Relaxed structures from a DFT study of Cl substituting for Co at the coincidence interface of B20 CoSi(001) with Ta-terminated WC-type TaN(0001)

They can include metastable forms and reference structures, such as a clean host or a free molecule. Learned potentials proposed many of the starting structures, and made any amorphous part.

A periodic cell (ClCo79N63Si80Ta84), relaxed in r2SCAN with the first 74 atoms held:
307
Lattice="8.7644 0 0 -4.3822 17.5288 0 -0.3116 -1.0505 22.454" pbc="T T T"
Co 3.882 3.992 0.503
Co -0.502 4.121 0.508
Co 3.947 8.681 0.545
Co -0.561 8.758 0.528
Si 7.466 1.862 0.631
Si 3.067 6.29 0.577
Si -1.336 6.476 0.585
Si 2.982 1.716 0.663
Si 3.086 10.933 0.671
Si -1.466 11.014 0.71
Co -0.606 13.179 0.732
Co -0.593 17.106 0.742
Co 4.016 17.264 0.721
Co 4.055 13.082 0.756
Si 3.081 15.164 0.82
Si 1.692 13.062 0.906
Si -1.637 15.138 0.925
Si 1.684 17.248 0.906
Si 1.688 8.6 0.998
Si 1.69 4.043 1.128
Si 6.053 4.155 1.085
Co 0.833 6.434 1.306
Co 5.19 6.435 1.349
Si 6.054 8.641 1.275
Co 0.816 10.894 1.315
Co 5.2 1.917 1.366
Co 0.803 1.946 1.489
Co 0.853 15.151 1.524
Si -2.711 17.23 1.525
Co 5.17 10.843 1.577
Si -2.705 12.961 1.594
Co -3.662 15.147 1.78
N -0.018 4.941 19.437
N -0.019 -0.039 19.543
N 2.909 -0.026 19.532
N 5.828 0.007 19.532
N 7.292 2.448 19.5
N 1.429 2.474 19.473
N 4.379 2.505 19.486
N 2.913 4.954 19.464
N 5.825 4.983 19.461
N -1.473 7.415 19.494
N 1.437 7.44 19.463
N 4.38 7.473 19.518
N 0.001 9.927 19.483
N 2.921 9.933 19.542
N -2.922 9.959 19.544
N -1.463 12.439 19.6
N 1.44 12.474 19.552
N 4.381 12.469 19.633
N -2.93 14.991 19.624
N 0.008 15.025 19.561
N 2.909 14.967 19.618
Ta -1.467 4.138 20.834
Ta 2.89 1.722 20.862
Ta 2.886 6.648 20.875
Ta -1.422 9.074 20.869
Ta 4.372 -0.806 21.004
Ta 7.263 -0.847 20.96
Ta 0.023 1.628 21.005
Ta 5.803 1.726 21.044
Ta 1.437 4.118 21.017
Ta 4.364 4.226 20.956
Ta 0.008 6.552 20.969
Ta 5.821 6.644 21.05
Ta 1.441 9.048 21.025
Ta 4.381 9.159 21.033
Ta 0.008 11.543 21.02
Ta 2.894 11.606 20.99
Ta -1.439 14.159 20.99
Ta 1.46 -0.855 21.132
Ta 1.414 14.095 21.057
Ta -2.907 11.592 21.153
Ta 4.412 14.145 21.185
Co -1.396 5.436 2.609
Co 2.996 5.397 2.638
Co 7.34 0.993 2.726
Si 3.887 3.236 2.722
Si -0.532 3.276 2.725
Si -0.489 7.732 2.7
Si 3.862 7.709 2.708
Co 2.95 9.844 2.7
Co -1.383 9.895 2.738
Co 3.022 1.008 2.813
Si -0.465 12.109 2.861
Si 3.828 12.087 2.905
Co 2.939 14.164 2.879
Si -0.484 16.39 2.939
Co -1.385 14.212 2.976
Si 3.797 16.439 2.961
Si 0.854 5.483 3.448
Si 5.247 5.479 3.463
Si 0.843 9.905 3.519
Si 5.244 1.048 3.571
Si 0.829 1.075 3.628
Co 1.74 3.217 3.586
Co 6.116 3.211 3.566
Co 1.729 7.651 3.566
Co 6.126 7.65 3.564
Si 5.238 9.885 3.617
Si 0.849 14.227 3.704
Co -2.647 12.016 3.777
Co 1.71 12.011 3.766
Si -3.553 14.237 3.817
Co 1.713 16.35 3.795
Co -2.655 16.369 3.82
Co -0.47 4.167 4.82
Co 3.941 4.157 4.816
Si 3.053 6.31 4.836
Si -1.323 6.318 4.858
Co -0.471 8.567 4.864
Co 3.924 8.55 4.869
Co 3.926 -0.227 5.031
Co 8.286 -0.224 5.034
Si 3.037 1.909 4.958
Si 7.414 1.912 4.954
Si -1.321 10.696 5.032
Si 3.039 10.684 5.009
Co -0.466 12.919 5.073
Co 3.899 12.91 5.07
Si 3.024 15.055 5.139
Si -1.342 15.065 5.153
Si 1.658 4.127 5.662
Si 6.075 4.105 5.685
Co 0.795 6.367 5.71
Co 5.21 6.37 5.713
Si 1.664 8.515 5.71
Co 5.205 1.941 5.799
Co 0.784 1.97 5.813
Si 6.086 8.505 5.751
Si 1.642 -0.271 5.893
Co 0.789 10.738 5.893
Co 5.181 10.742 5.895
Si -2.709 12.87 5.941
Si 1.67 12.863 5.924
Si 1.671 17.233 5.89
Co -3.602 15.117 6.014
Co 0.797 15.098 5.993
Co 3.006 5.431 6.935
Si 3.876 3.277 7.003
Co -1.354 5.431 6.977
Co 2.969 1.059 7.114
Co 7.377 1.052 7.122
Si -0.519 3.297 7.131
Si 3.909 7.69 7.054
Co -1.382 9.792 7.145
Co 2.959 9.807 7.096
Si -0.523 7.661 7.153
Si -0.519 12.034 7.319
Si 3.862 12.032 7.324
Co -1.415 14.19 7.286
Co 2.974 14.183 7.273
Si -0.527 16.432 7.277
Si 3.852 16.452 7.361
Si 0.815 5.482 7.845
Si 5.329 5.485 7.807
Co 6.147 3.193 7.91
Co 1.722 3.274 7.862
Co 1.66 7.665 7.895
Si 5.243 1.111 7.966
Si 0.787 1.156 8.013
Co 6.176 7.535 8.05
Si 0.822 9.838 8.025
Si 5.292 9.864 7.99
Co 1.711 11.962 8.144
Si 0.846 14.241 8.133
Si -3.564 14.268 8.148
Co -2.68 16.447 8.143
Co -2.64 11.986 8.186
Co 1.743 16.39 8.172
Co 4.019 4.197 9.009
Si 3.042 6.36 8.998
Co 3.94 8.569 9.127
Co 3.887 -0.128 9.323
Si 3.007 2.011 9.293
Co -0.485 4.218 9.307
Co -0.46 8.518 9.412
Co 8.258 -0.079 9.542
Co -0.494 12.96 9.486
Co 3.873 12.956 9.503
Si 3.031 10.626 9.591
Si -1.367 15.18 9.606
Si -1.322 6.34 9.848
Si -1.341 10.686 9.756
Si 3.001 15.113 9.839
Si 7.402 2.052 9.904
Si 1.94 4.252 9.87
Si 6.075 4.065 9.97
Co 5.024 2.095 10.1
Co 0.915 2.245 10.133
Co 1.004 6.271 10.059
Si 1.895 8.348 10.098
Si 5.964 8.418 10.129
Si 5.98 -0.077 10.199
Si 1.74 0.045 10.168
Si 1.637 12.797 10.246
Si -2.732 12.981 10.247
Co 0.863 10.514 10.293
Co 5.196 10.673 10.269
Co 0.748 15.191 10.31
Co -3.525 15.271 10.329
Cl 4.326 5.985 10.779
Ta 2.899 1.578 12.16
Ta 4.377 4.086 12.193
Ta 7.31 4.099 12.228
Ta 4.316 9.146 12.22
Ta -1.458 9.242 12.235
Ta -1.457 14.169 12.248
Ta -0.012 1.535 12.281
Ta 5.866 1.594 12.323
Ta 1.393 4.129 12.275
Ta -0.046 6.678 12.277
Ta 2.775 6.677 12.338
Ta 5.913 6.712 12.301
Ta 2.922 11.638 12.256
Ta -0.005 11.743 12.311
Ta 4.354 14.075 12.33
Ta 2.93 16.571 12.277
Ta -0.008 16.677 12.28
Ta 1.436 9.227 12.411
Ta -2.949 11.66 12.438
Ta 1.48 14.171 12.417
Ta -2.966 16.592 12.437
N 1.445 2.425 13.706
N 4.369 2.44 13.698
N 7.31 2.454 13.749
N 5.83 4.949 13.7
N -0.034 4.996 13.733
N 2.893 4.963 13.717
N 4.355 7.494 13.745
N -0.013 -0.088 13.821
N 2.905 -0.055 13.766
N 5.831 -0.081 13.768
N -1.479 7.526 13.76
N 1.408 7.498 13.799
N -0.039 10.03 13.782
N 2.909 9.989 13.786
N 5.818 9.97 13.771
N -1.472 12.506 13.813
N 1.446 12.471 13.81
N 4.376 12.462 13.849
N -2.933 14.933 13.811
N -0.016 14.992 13.782
N 2.929 14.957 13.835
Ta 2.91 1.621 15.149
Ta 1.442 4.123 15.149
Ta 4.364 4.125 15.13
Ta 7.286 4.128 15.147
Ta -0.013 1.615 15.185
Ta 5.831 1.615 15.181
Ta -0.028 6.645 15.179
Ta 2.902 6.637 15.174
Ta 5.819 6.639 15.163
Ta 4.365 9.143 15.193
Ta -1.484 9.153 15.191
Ta 1.436 9.15 15.223
Ta 2.909 11.646 15.232
Ta -0.017 11.658 15.231
Ta -1.47 14.148 15.235
Ta -2.93 16.637 15.248
Ta -0.012 16.648 15.207
Ta 2.91 16.64 15.223
Ta -2.934 11.647 15.262
Ta 1.45 14.144 15.256
Ta 4.373 14.137 15.264
N 1.447 2.457 16.608
N 4.369 2.461 16.602
N 7.289 2.451 16.616
N -0.015 4.959 16.597
N 2.904 4.956 16.593
N 5.822 4.965 16.59
N -1.485 7.466 16.619
N 1.441 7.468 16.627
N 4.369 7.471 16.62
N -0.012 -0.053 16.669
N 2.91 -0.046 16.652
N 5.831 -0.045 16.654
N -0.016 9.978 16.654
N 2.913 9.975 16.661
N 5.824 9.973 16.665
N -1.474 12.482 16.698
N 1.452 12.477 16.688
N 4.372 12.477 16.712
N -2.932 14.973 16.709
N -0.013 14.983 16.685
N 2.916 14.975 16.703
Ta 2.908 1.63 18.048
Ta -1.48 4.126 18.025
Ta 1.445 4.128 18.048
Ta 4.368 4.136 18.039
Ta 2.909 6.628 18.044
Ta -0.016 1.621 18.077
Ta 5.828 1.632 18.08
Ta -0.017 6.623 18.052
Ta 5.824 6.633 18.067
Ta -1.476 9.128 18.069
Ta 1.452 9.132 18.093
Ta 4.373 9.137 18.103
Ta -0.009 11.638 18.12
Ta 2.915 11.638 18.131
Ta -1.468 14.147 18.148
Ta 1.452 14.148 18.145
Ta -2.934 16.651 18.145
Ta -0.011 16.663 18.109
Ta 2.909 16.651 18.118
Ta -2.931 11.641 18.164
Ta 4.374 14.143 18.187

A periodic cell (ClCo79N63Si80Ta84), relaxed in r2SCAN with the first 74 atoms held:
307
Lattice="8.7644 0 0 -4.3822 17.5288 0 -0.3116 -1.0505 22.454" pbc="T T T"
Co 3.882 3.992 0.503
Co -0.502 4.121 0.508
Co 3.947 8.681 0.545
Co -0.561 8.758 0.528
Si 7.466 1.862 0.631
Si 3.067 6.29 0.577
Si -1.336 6.476 0.585
Si 2.982 1.716 0.663
Si 3.086 10.933 0.671
Si -1.466 11.014 0.71
Co -0.606 13.179 0.732
Co -0.593 17.106 0.742
Co 4.016 17.264 0.721
Co 4.055 13.082 0.756
Si 3.081 15.164 0.82
Si 1.692 13.062 0.906
Si -1.637 15.138 0.925
Si 1.684 17.248 0.906
Si 1.688 8.6 0.998
Si 1.69 4.043 1.128
Si 6.053 4.155 1.085
Co 0.833 6.434 1.306
Co 5.19 6.435 1.349
Si 6.054 8.641 1.275
Co 0.816 10.894 1.315
Co 5.2 1.917 1.366
Co 0.803 1.946 1.489
Co 0.853 15.151 1.524
Si -2.711 17.23 1.525
Co 5.17 10.843 1.577
Si -2.705 12.961 1.594
Co -3.662 15.147 1.78
N -0.018 4.941 19.437
N -0.019 -0.039 19.543
N 2.909 -0.026 19.532
N 5.828 0.007 19.532
N 7.292 2.448 19.5
N 1.429 2.474 19.473
N 4.379 2.505 19.486
N 2.913 4.954 19.464
N 5.825 4.983 19.461
N -1.473 7.415 19.494
N 1.437 7.44 19.463
N 4.38 7.473 19.518
N 0.001 9.927 19.483
N 2.921 9.933 19.542
N -2.922 9.959 19.544
N -1.463 12.439 19.6
N 1.44 12.474 19.552
N 4.381 12.469 19.633
N -2.93 14.991 19.624
N 0.008 15.025 19.561
N 2.909 14.967 19.618
Ta -1.467 4.138 20.834
Ta 2.89 1.722 20.862
Ta 2.886 6.648 20.875
Ta -1.422 9.074 20.869
Ta 4.372 -0.806 21.004
Ta 7.263 -0.847 20.96
Ta 0.023 1.628 21.005
Ta 5.803 1.726 21.044
Ta 1.437 4.118 21.017
Ta 4.364 4.226 20.956
Ta 0.008 6.552 20.969
Ta 5.821 6.644 21.05
Ta 1.441 9.048 21.025
Ta 4.381 9.159 21.033
Ta 0.008 11.543 21.02
Ta 2.894 11.606 20.99
Ta -1.439 14.159 20.99
Ta 1.46 -0.855 21.132
Ta 1.414 14.095 21.057
Ta -2.907 11.592 21.153
Ta 4.412 14.145 21.185
Co -1.405 5.426 2.611
Co 2.989 5.388 2.641
Co 7.334 0.987 2.728
Si 3.881 3.23 2.727
Si -0.538 3.267 2.728
Si -0.498 7.714 2.704
Si 3.851 7.692 2.713
Co 2.944 9.827 2.697
Co -1.392 9.877 2.737
Co 3.02 1.002 2.819
Si -0.474 12.09 2.853
Si 3.816 12.071 2.9
Co 2.936 14.156 2.875
Si -0.488 16.385 2.94
Co -1.391 14.204 2.973
Si 3.791 16.434 2.961
Si 0.843 5.466 3.452
Si 5.234 5.464 3.468
Si 0.835 9.872 3.517
Si 5.239 1.041 3.578
Si 0.825 1.068 3.632
Co 1.736 3.206 3.594
Co 6.108 3.2 3.571
Co 1.72 7.624 3.569
Co 6.114 7.628 3.566
Si 5.219 9.855 3.613
Si 0.845 14.207 3.692
Co -2.66 11.986 3.764
Co 1.705 11.979 3.757
Si -3.564 14.219 3.811
Co 1.706 16.339 3.797
Co -2.661 16.361 3.822
Co -0.479 4.147 4.829
Co 3.927 4.143 4.832
Si -1.344 6.291 4.868
Si 3.033 6.286 4.858
Co -0.485 8.531 4.869
Co 3.903 8.518 4.882
Co 8.28 -0.235 5.036
Si 3.034 1.898 4.968
Si 7.406 1.899 4.962
Si -1.346 10.647 5.021
Si 3.02 10.642 5.018
Co -0.47 12.879 5.044
Co -0.449 17.284 5.044
Co 3.878 12.879 5.06
Si 3.018 15.038 5.125
Si -1.34 15.054 5.13
Si 1.649 4.104 5.681
Si 6.061 4.088 5.693
Co 0.774 6.334 5.728
Co 5.182 6.342 5.73
Si 1.652 8.461 5.73
Co 5.199 1.938 5.818
Co 0.775 1.954 5.823
Si 6.053 8.462 5.756
Co 0.781 10.665 5.875
Co 5.154 10.688 5.9
Si -2.746 12.814 5.902
Si 1.655 12.812 5.912
Si -2.742 17.24 5.899
Si 1.672 17.214 5.899
Co -3.618 15.101 6.001
Co 0.792 15.076 5.981
Si 3.868 3.276 7.033
Co -1.395 5.399 6.989
Co 2.971 5.411 6.97
Co 2.965 1.048 7.111
Co 7.365 1.032 7.13
Si 3.861 7.63 7.107
Co -1.422 9.729 7.148
Co 2.954 9.736 7.125
Si -0.534 3.276 7.151
Si -0.548 7.603 7.162
Si -0.554 11.929 7.225
Co -1.432 14.094 7.187
Co 2.961 14.152 7.238
Si 3.833 11.982 7.322
Si -0.485 16.407 7.322
Si 3.852 16.441 7.367
Si 5.274 5.471 7.829
Co 1.706 3.254 7.884
Si 0.793 5.43 7.861
Co 1.67 7.562 7.938
Si 0.788 1.148 8.027
Si 5.249 1.129 7.974
Co 6.146 3.212 7.972
Co 6.115 7.543 8.026
Si 0.805 9.749 8.007
Si 5.221 9.791 8.011
Co -2.7 11.918 8.14
Co 1.712 11.858 8.118
Si -3.654 14.192 8.089
Si 0.867 14.158 8.09
Co -2.651 16.441 8.139
Co 1.757 16.316 8.244
Co 3.972 4.193 9.055
Si 3.015 6.271 9.232
Co 3.938 -0.064 9.327
Si 3.029 2.019 9.299
Co -0.532 4.198 9.328
Co 3.891 8.494 9.26
Co -0.516 12.778 9.299
Si -1.584 14.81 9.259
Co -0.514 8.438 9.39
Co 3.827 12.946 9.549
Co 8.302 -0.084 9.564
Si -1.388 10.591 9.65
Si 2.997 10.561 9.658
Si 7.409 2.12 9.949
Si 1.958 4.207 9.932
Si -1.38 6.291 9.899
Si 3.005 15.146 9.928
Si 5.999 4.248 10.02
Co 0.932 2.224 10.148
Co 5.055 2.156 10.124
Co 0.908 6.173 10.065
Co 5.025 6.311 10.079
Si 1.739 8.276 10.108
Si 1.788 0.022 10.163
Si 6.068 0.032 10.19
Si 5.977 8.385 10.156
Si 1.582 12.634 10.236
Co 0.783 10.458 10.285
Co 5.184 10.623 10.288
Si -2.74 12.88 10.252
Co -3.476 15.197 10.316
Cl 0.038 15.2 10.802
Ta 4.346 4.168 12.111
Ta 2.898 6.658 12.134
Ta 2.898 1.63 12.166
Ta 7.333 4.091 12.245
Ta 4.332 9.148 12.246
Ta -1.443 9.253 12.219
Ta -0.005 1.561 12.294
Ta 5.873 1.657 12.344
Ta 1.413 4.165 12.306
Ta -0.023 6.698 12.274
Ta 5.872 6.668 12.3
Ta 2.934 11.626 12.271
Ta -0.013 11.762 12.298
Ta 4.348 14.091 12.333
Ta -1.524 14.17 12.316
Ta 2.961 16.628 12.319
Ta 1.465 9.244 12.404
Ta 1.49 14.194 12.36
Ta -2.981 16.624 12.445
Ta 0.011 16.81 12.388
Ta -2.954 11.65 12.463
N 1.451 2.446 13.714
N 4.368 2.482 13.686
N -0.028 5.018 13.734
N 2.913 4.992 13.666
N 5.835 4.969 13.678
N -1.469 7.53 13.736
N 1.452 7.495 13.73
N 4.379 7.487 13.719
N -0.011 -0.063 13.843
N 2.903 -0.025 13.79
N 5.856 -0.045 13.806
N 7.316 2.478 13.769
N -0.022 10.037 13.77
N 2.931 9.998 13.793
N 5.828 9.968 13.776
N -1.483 12.517 13.823
N 1.452 12.497 13.783
N -2.942 14.954 13.826
N -0.023 15.011 13.801
N 2.931 14.975 13.822
N 4.376 12.476 13.854
Ta 1.449 4.145 15.146
Ta 4.371 4.146 15.113
Ta 2.914 6.65 15.129
Ta -0.007 1.635 15.198
Ta 2.913 1.645 15.158
Ta 5.834 1.641 15.196
Ta 7.294 4.147 15.152
Ta 5.832 6.65 15.157
Ta -0.011 6.661 15.16
Ta 4.375 9.147 15.194
Ta -1.47 9.159 15.182
Ta 1.452 9.156 15.209
Ta -0.011 11.667 15.225
Ta 2.911 11.657 15.232
Ta -1.467 14.161 15.249
Ta 1.45 14.158 15.241
Ta -0.009 16.666 15.235
Ta 2.914 16.654 15.241
Ta -2.93 11.654 15.271
Ta 4.372 14.148 15.269
Ta -2.929 16.652 15.26
N 1.451 2.473 16.611
N 4.371 2.479 16.602
N 7.293 2.465 16.622
N -0.007 4.973 16.593
N 2.912 4.973 16.578
N 5.826 4.976 16.587
N -1.474 7.474 16.611
N 1.453 7.474 16.608
N 4.372 7.475 16.611
N -0.008 9.984 16.644
N -0.009 -0.043 16.677
N 2.91 -0.035 16.661
N 5.835 -0.033 16.666
N 2.917 9.98 16.658
N 5.831 9.976 16.663
N -1.469 12.487 16.7
N 1.453 12.486 16.681
N 4.372 12.483 16.714
N -2.932 14.982 16.714
N -0.007 14.989 16.687
N 2.914 14.98 16.703
Ta -1.477 4.135 18.026
Ta 1.449 4.137 18.046
Ta 4.37 4.144 18.035
Ta -0.012 6.629 18.046
Ta 2.912 6.633 18.033
Ta -0.015 1.629 18.082
Ta 2.91 1.639 18.051
Ta 5.829 1.64 18.085
Ta 5.828 6.638 18.064
Ta -1.472 9.131 18.066
Ta 1.456 9.134 18.087
Ta 4.376 9.139 18.102
Ta -0.006 11.64 18.118
Ta 2.916 11.64 18.131
Ta 1.453 14.15 18.144
Ta -0.01 16.668 18.117
Ta 2.91 16.655 18.123
Ta -2.93 11.643 18.166
Ta -1.467 14.149 18.152
Ta 4.375 14.146 18.189
Ta -2.933 16.655 18.151

A periodic cell (ClCo79N63Si80Ta84), relaxed in r2SCAN with the first 74 atoms held:
307
Lattice="8.7644 0 0 -4.3822 17.5288 0 -0.3116 -1.0505 22.454" pbc="T T T"
Co 3.882 3.992 0.503
Co -0.502 4.121 0.508
Co 3.947 8.681 0.545
Co -0.561 8.758 0.528
Si 7.466 1.862 0.631
Si 3.067 6.29 0.577
Si -1.336 6.476 0.585
Si 2.982 1.716 0.663
Si 3.086 10.933 0.671
Si -1.466 11.014 0.71
Co -0.606 13.179 0.732
Co -0.593 17.106 0.742
Co 4.016 17.264 0.721
Co 4.055 13.082 0.756
Si 3.081 15.164 0.82
Si 1.692 13.062 0.906
Si -1.637 15.138 0.925
Si 1.684 17.248 0.906
Si 1.688 8.6 0.998
Si 1.69 4.043 1.128
Si 6.053 4.155 1.085
Co 0.833 6.434 1.306
Co 5.19 6.435 1.349
Si 6.054 8.641 1.275
Co 0.816 10.894 1.315
Co 5.2 1.917 1.366
Co 0.803 1.946 1.489
Co 0.853 15.151 1.524
Si -2.711 17.23 1.525
Co 5.17 10.843 1.577
Si -2.705 12.961 1.594
Co -3.662 15.147 1.78
N -0.018 4.941 19.437
N -0.019 -0.039 19.543
N 2.909 -0.026 19.532
N 5.828 0.007 19.532
N 7.292 2.448 19.5
N 1.429 2.474 19.473
N 4.379 2.505 19.486
N 2.913 4.954 19.464
N 5.825 4.983 19.461
N -1.473 7.415 19.494
N 1.437 7.44 19.463
N 4.38 7.473 19.518
N 0.001 9.927 19.483
N 2.921 9.933 19.542
N -2.922 9.959 19.544
N -1.463 12.439 19.6
N 1.44 12.474 19.552
N 4.381 12.469 19.633
N -2.93 14.991 19.624
N 0.008 15.025 19.561
N 2.909 14.967 19.618
Ta -1.467 4.138 20.834
Ta 2.89 1.722 20.862
Ta 2.886 6.648 20.875
Ta -1.422 9.074 20.869
Ta 4.372 -0.806 21.004
Ta 7.263 -0.847 20.96
Ta 0.023 1.628 21.005
Ta 5.803 1.726 21.044
Ta 1.437 4.118 21.017
Ta 4.364 4.226 20.956
Ta 0.008 6.552 20.969
Ta 5.821 6.644 21.05
Ta 1.441 9.048 21.025
Ta 4.381 9.159 21.033
Ta 0.008 11.543 21.02
Ta 2.894 11.606 20.99
Ta -1.439 14.159 20.99
Ta 1.46 -0.855 21.132
Ta 1.414 14.095 21.057
Ta -2.907 11.592 21.153
Ta 4.412 14.145 21.185
Co -1.405 5.432 2.611
Co 2.989 5.394 2.641
Co 7.334 0.991 2.727
Si 3.879 3.236 2.725
Si -0.54 3.272 2.727
Si -0.496 7.723 2.705
Si 3.854 7.699 2.713
Co 2.946 9.834 2.699
Co -1.387 9.886 2.74
Co 3.015 1.01 2.816
Si -0.469 12.098 2.859
Si 3.821 12.075 2.902
Co 2.936 14.158 2.875
Si -0.489 16.39 2.934
Co -1.387 14.207 2.974
Si 3.793 16.437 2.96
Si 0.843 5.476 3.452
Si 5.235 5.472 3.468
Si 0.838 9.884 3.52
Si 0.821 1.075 3.631
Si 5.238 1.052 3.573
Co 1.73 3.218 3.59
Co 6.105 3.209 3.569
Co 1.722 7.638 3.571
Co 6.117 7.638 3.566
Si 5.228 9.865 3.615
Si 0.848 14.217 3.697
Co -2.651 11.998 3.773
Co 1.706 11.989 3.763
Si -3.561 14.226 3.809
Co 1.708 16.35 3.791
Co -2.663 16.369 3.819
Co -0.485 4.16 4.827
Co 3.924 4.154 4.83
Si -1.342 6.304 4.867
Si 3.035 6.298 4.855
Co -0.479 8.548 4.874
Co 3.908 8.531 4.881
Co 3.915 -0.217 5.018
Co 8.273 -0.227 5.034
Si 3.025 1.916 4.964
Si 7.398 1.909 4.96
Si -1.33 10.67 5.034
Si 3.027 10.656 5.018
Co -0.47 12.9 5.066
Co 3.889 12.889 5.061
Si 3.016 15.047 5.127
Si -1.344 15.061 5.13
Si 1.642 4.121 5.676
Si 6.057 4.096 5.693
Co 0.777 6.352 5.724
Co 5.186 6.353 5.728
Si 1.658 8.483 5.731
Co 5.189 1.949 5.823
Co 0.767 1.972 5.811
Si 6.067 8.477 5.758
Si 1.622 -0.27 5.896
Co 0.79 10.701 5.895
Co 5.167 10.698 5.891
Si -2.727 12.841 5.917
Si 1.669 12.836 5.911
Si 1.663 17.231 5.886
Co -3.618 15.111 5.988
Co 0.796 15.082 5.974
Si 3.858 3.29 7.03
Co -1.4 5.414 6.99
Co 2.97 5.426 6.966
Co 7.346 1.05 7.127
Co 2.952 1.07 7.119
Si -0.55 3.289 7.147
Si 3.867 7.643 7.095
Co 2.966 9.762 7.129
Si -0.536 7.622 7.16
Co -1.386 9.757 7.161
Co -1.403 14.17 7.234
Si -0.517 16.489 7.209
Si -0.512 11.999 7.287
Si 3.854 11.99 7.314
Co 2.986 14.156 7.251
Si 3.845 16.433 7.395
Si 5.271 5.478 7.828
Co 1.687 3.283 7.88
Si 0.786 5.453 7.858
Co 1.68 7.582 7.932
Si 5.225 1.121 7.998
Si 0.76 1.167 8
Co 6.128 3.21 7.979
Co 6.127 7.546 8.018
Si 0.832 9.782 8.016
Si 5.244 9.783 7.99
Co -2.666 11.905 8.112
Co 1.73 11.923 8.145
Si -3.586 14.208 8.071
Si 0.901 14.195 8.1
Co -2.696 16.432 8.137
Co 1.709 16.389 8.167
Co 3.963 4.201 9.056
Si 3.026 6.291 9.216
Co 3.917 8.498 9.243
Si -1.119 15.151 9.24
Si 3 2.045 9.287
Co -0.547 4.22 9.318
Co 3.841 -0.134 9.351
Co -0.472 8.435 9.396
Co -0.478 12.911 9.444
Co 8.228 -0.046 9.514
Co 3.94 12.929 9.527
Si -1.31 10.567 9.591
Si 3.039 10.577 9.642
Si 7.351 2.118 9.934
Si 1.953 4.254 9.926
Si -1.377 6.292 9.876
Si 3.005 15.119 9.921
Si 5.985 4.242 10.023
Co 5.012 2.133 10.121
Co 0.879 2.309 10.143
Co 0.917 6.213 10.066
Co 5.025 6.314 10.08
Si 1.788 8.311 10.093
Si 5.971 -0.061 10.199
Si 1.671 0.204 10.181
Si 6.008 8.367 10.152
Si -2.593 12.622 10.207
Si 1.653 12.779 10.238
Co 0.844 10.504 10.278
Co 5.236 10.551 10.271
Co 0.751 15.2 10.326
Cl -2.96 15.162 10.823
Ta 4.348 4.157 12.114
Ta 2.897 6.64 12.133
Ta 2.921 1.62 12.162
Ta 7.328 4.073 12.237
Ta 4.33 9.139 12.237
Ta -1.457 9.243 12.229
Ta -0.022 1.549 12.279
Ta 5.856 1.611 12.333
Ta 1.407 4.151 12.305
Ta -0.031 6.684 12.27
Ta 5.872 6.66 12.299
Ta 2.928 11.641 12.262
Ta 0.01 11.73 12.312
Ta -1.419 14.132 12.307
Ta 2.899 16.606 12.296
Ta 0.016 16.69 12.309
Ta 1.459 9.233 12.395
Ta 4.355 14.1 12.352
Ta 1.48 14.162 12.419
Ta -2.97 11.653 12.46
Ta -2.953 16.695 12.506
N 1.444 2.438 13.709
N 4.366 2.464 13.682
N -0.031 5.006 13.73
N 2.91 4.982 13.665
N 5.832 4.956 13.675
N -1.472 7.524 13.736
N 1.449 7.484 13.725
N 4.376 7.479 13.712
N -0.023 -0.064 13.845
N 5.829 -0.069 13.788
N 2.918 -0.035 13.793
N 7.308 2.461 13.757
N -0.023 10.024 13.775
N 2.926 9.991 13.784
N 5.827 9.966 13.774
N -1.467 12.504 13.822
N 1.452 12.471 13.816
N 4.364 12.486 13.848
N -2.923 14.947 13.841
N -0.007 14.994 13.797
N 2.931 14.969 13.832
Ta 1.447 4.137 15.144
Ta 4.369 4.137 15.11
Ta 7.29 4.138 15.146
Ta 2.913 6.642 15.126
Ta -0.012 1.631 15.195
Ta 2.911 1.637 15.155
Ta 5.83 1.629 15.188
Ta 5.83 6.642 15.155
Ta -0.013 6.652 15.158
Ta 1.451 9.146 15.207
Ta 4.373 9.142 15.19
Ta -1.472 9.151 15.183
Ta 2.913 11.648 15.236
Ta -0.01 11.654 15.233
Ta 2.911 16.649 15.237
Ta -0.01 16.655 15.223
Ta -2.931 11.65 15.268
Ta 1.454 14.147 15.263
Ta 4.375 14.147 15.274
Ta -1.466 14.152 15.252
Ta -2.93 16.647 15.273
N 1.449 2.468 16.609
N 4.37 2.472 16.6
N 7.29 2.46 16.618
N -0.009 4.967 16.591
N 2.911 4.968 16.576
N 5.825 4.97 16.585
N -1.476 7.468 16.61
N 1.452 7.468 16.606
N 4.372 7.471 16.608
N -0.009 9.975 16.647
N -0.013 -0.045 16.679
N 2.913 -0.039 16.662
N 5.832 -0.038 16.661
N 2.918 9.974 16.657
N 5.83 9.973 16.661
N -1.47 12.481 16.701
N 1.455 12.477 16.69
N 4.375 12.479 16.715
N -2.931 14.976 16.717
N -0.01 14.985 16.693
N 2.918 14.978 16.708
Ta -1.478 4.132 18.024
Ta 1.448 4.134 18.045
Ta 4.37 4.141 18.033
Ta -0.012 6.625 18.045
Ta 2.912 6.63 18.032
Ta -0.016 1.627 18.081
Ta 2.91 1.636 18.05
Ta 5.828 1.637 18.083
Ta 5.827 6.635 18.062
Ta -1.472 9.127 18.067
Ta 1.456 9.13 18.087
Ta 4.376 9.136 18.101
Ta -0.007 11.636 18.121
Ta 2.917 11.637 18.133
Ta 1.453 14.148 18.149
Ta -0.01 16.666 18.116
Ta 2.909 16.654 18.123
Ta -2.93 11.64 18.166
Ta -1.466 14.146 18.154
Ta 4.375 14.144 18.192
Ta -2.933 16.654 18.153
